Relaxed surfaces of Ca3Sc4O8 (R-3m)

Miller indices refer to the conventional cell with roughly a = 6.5 Å, c = 15.8 Å. A slab's termination, or an adsorbate's site, needn't be the most stable one. Unless it was free, the lattice is the bulk crystal's, which may come from another functional.

A (0001) slab (12 Ca, 32 O and 16 Sc atoms), relaxed in r2SCAN:
60
Lattice="6.349 0 0 0 10.9967 0 0 0 25.8798" pbc="T T F"
Ca 3.168 0.14 7.503
Ca 1.401 8.107 7.492
Ca 4.702 4.676 7.619
O 1.672 0.843 9.131
O 4.709 0.827 9.102
O 1.617 6.482 9.132
O 3.115 9.181 9.089
O 6.257 3.71 9.191
O 3.303 3.752 9.225
O 0.081 9.088 9.171
O 4.746 6.263 9.265
Sc 0.025 1.799 10.009
Sc 1.603 4.566 10.05
Sc 4.772 10.019 10.147
Sc 3.195 1.854 10.15
Sc 3.205 7.329 10.194
Sc 6.328 7.281 10.166
Sc 1.62 10.042 10.277
Sc 4.841 4.514 10.503
O 1.625 2.714 11.28
O 3.188 0.05 11.379
O 4.709 2.642 11.421
O 0.054 5.551 11.426
O 1.531 8.2 11.408
O 4.816 8.202 11.363
O 6.346 10.995 11.425
O 3.167 5.487 11.514
Ca 1.564 0.949 12.935
Ca 4.738 0.883 12.945
Ca 1.58 6.397 12.899
Ca 6.272 9.179 12.921
Ca 3.098 3.651 12.959
Ca 4.755 6.432 12.98
O 6.342 7.342 14.366
O 0.014 1.783 14.5
O 3.172 1.835 14.454
O 1.642 4.627 14.517
O 4.705 4.63 14.472
O 3.229 7.279 14.454
O 1.534 10.187 14.458
O 4.8 10.115 14.6
Sc 1.667 8.316 15.377
Sc 4.794 2.788 15.603
Sc 1.598 2.811 15.732
Sc 0.03 5.5 15.685
Sc 3.154 5.549 15.714
Sc 0.02 10.975 15.73
Sc 4.778 8.263 15.83
Sc 3.2 0.034 15.87
O 1.572 6.567 16.615
O 4.846 0.99 16.749
O 3.255 3.742 16.709
O 4.791 6.347 16.748
O 0.128 9.078 16.655
O 3.083 9.119 16.689
O 1.535 1.006 16.778
O 6.289 3.649 16.791
Ca 1.527 8.154 18.261
Ca 6.342 1.692 18.376
Ca 4.575 4.722 18.388

A (0001) slab (6 Ca, 16 O and 8 Sc atoms), relaxed in r2SCAN with the first 11 atoms held:
30
Lattice="6.349 0 0 -3.1745 5.4984 0 0 0 25.7949" pbc="T T F"
Ca 1.587 0.916 11.378
Ca 4.762 0.916 11.378
Ca 3.174 3.666 11.378
O 0 1.781 12.94
O 3.174 1.833 12.855
O -1.632 4.608 12.94
O 1.632 4.608 12.94
Sc 0 0 14.093
Sc 3.174 0 14.093
Sc -1.587 2.749 14.093
Sc 1.587 2.749 14.093
O 1.539 0.889 7.804
O 4.81 0.889 7.804
O 3.174 3.721 7.804
Sc 3.174 1.833 8.528
Sc 0 1.811 8.663
Sc -1.606 4.593 8.663
Sc 1.606 4.593 8.663
O 3.174 0.061 9.902
O 1.64 2.719 9.902
O 4.709 2.719 9.902
O 0 0 10.036
O 1.557 0.899 15.222
O 4.792 0.899 15.222
O 3.174 3.701 15.222
O 0 3.666 15.262
Ca 0 1.804 16.905
Ca -1.612 4.596 16.905
Ca 1.612 4.596 16.905
O 0 0 17.884

A (01-12) slab (9 Ca, 24 O and 12 Sc atoms), relaxed in r2SCAN with the first 15 atoms held:
45
Lattice="6.349 0 0 0 6.5513 0 0 0 26.6636" pbc="T T F"
O 1.632 5.128 12.067
O 4.717 5.128 12.067
Ca 3.174 0.398 12.16
Sc 0 3.674 12.16
Sc 3.174 3.674 12.16
O 1.632 2.221 12.253
O 4.717 2.221 12.253
O 3.174 3.633 14.281
Sc 1.587 2.136 14.439
Sc 4.762 2.136 14.439
O 0 3.674 14.372
Ca 1.587 5.412 14.439
Ca 4.762 5.412 14.439
O 3.174 0.597 14.506
O 0 0.639 14.596
Ca 0 3.499 7.378
O 1.525 1.591 7.611
O 4.824 1.591 7.611
Sc 0 0.22 7.669
Sc 3.174 0.227 7.657
O 1.535 5.344 7.767
O 4.814 5.344 7.767
O 0 0.153 9.737
O 3.174 0.197 9.778
Ca 1.579 1.957 9.886
Ca 4.77 1.957 9.886
O 0 3.68 9.868
Sc 1.578 5.192 9.875
Sc 4.771 5.192 9.875
O 3.174 3.718 10.05
Sc 0 0.61 16.731
Sc 3.174 0.646 16.695
O 1.545 2.047 16.684
O 4.804 2.047 16.684
Ca 0 3.822 16.69
O 1.541 5.68 16.814
O 4.808 5.68 16.814
O 0 0.507 18.879
O 3.174 0.516 18.865
Sc 1.628 5.525 18.865
Sc 4.721 5.525 18.865
O 0 4.063 18.971
Ca 1.617 2.31 19.102
Ca 4.732 2.31 19.102
O 3.174 4.116 19.148

A (01-15) slab (12 Ca, 32 O and 16 Sc atoms), relaxed in r2SCAN with the first 26 atoms held:
60
Lattice="6.349 0 0 3.1745 10.6518 0 0 0 25.9654" pbc="T T F"
Sc 1.587 2.978 10.91
Sc 4.762 2.978 10.91
Ca 3.174 8.304 10.91
O 3.174 4.399 11.408
O 6.349 4.397 11.508
O 4.717 9.911 11.774
O 7.981 9.911 11.774
Sc 3.174 0.613 12.312
Sc 6.349 0.613 12.312
Ca 4.762 5.939 12.312
Ca 7.936 5.939 12.312
O 1.542 1.966 12.85
O 4.807 1.966 12.85
O 3.174 7.48 13.116
O 6.349 7.478 13.215
Ca 6.349 3.573 13.713
Sc 4.762 8.899 13.713
Sc 7.936 8.899 13.713
O 3.174 10.32 14.211
O 6.349 10.319 14.311
O 4.807 5.181 14.577
O 7.891 5.181 14.577
Ca 1.587 1.208 15.115
Ca 4.762 1.208 15.115
Sc 3.174 6.534 15.115
Sc 6.349 6.534 15.115
Ca 3.174 3.005 7.553
O 6.349 6.504 7.794
O 3.174 6.578 7.796
Sc 4.807 7.711 8.286
Sc 7.891 7.711 8.286
O 6.349 9.115 8.673
O 3.174 9.146 8.824
O 1.658 3.99 9.05
O 4.691 3.99 9.05
Ca 1.632 0.103 9.309
Ca 4.717 0.103 9.309
Sc 6.349 5.234 9.335
Sc 3.174 5.375 9.468
O 4.728 6.686 10.083
O 7.97 6.686 10.083
O 3.174 1.569 10.431
O 6.349 1.567 10.405
O 4.796 7.848 15.666
O 7.902 7.848 15.666
O 6.349 2.736 15.889
O 3.174 2.765 16.002
Sc 1.602 4.149 16.548
Sc 4.747 4.149 16.548
Ca 6.349 9.546 16.716
O 6.349 5.548 17.029
O 3.174 5.563 17.003
O 1.676 0.561 17.277
O 4.673 0.561 17.277
Sc 6.349 1.74 17.825
Sc 3.174 1.901 17.899
Ca 4.755 6.929 18.05
Ca 7.943 6.929 18.05
O 1.53 3.064 18.244
O 4.819 3.064 18.244
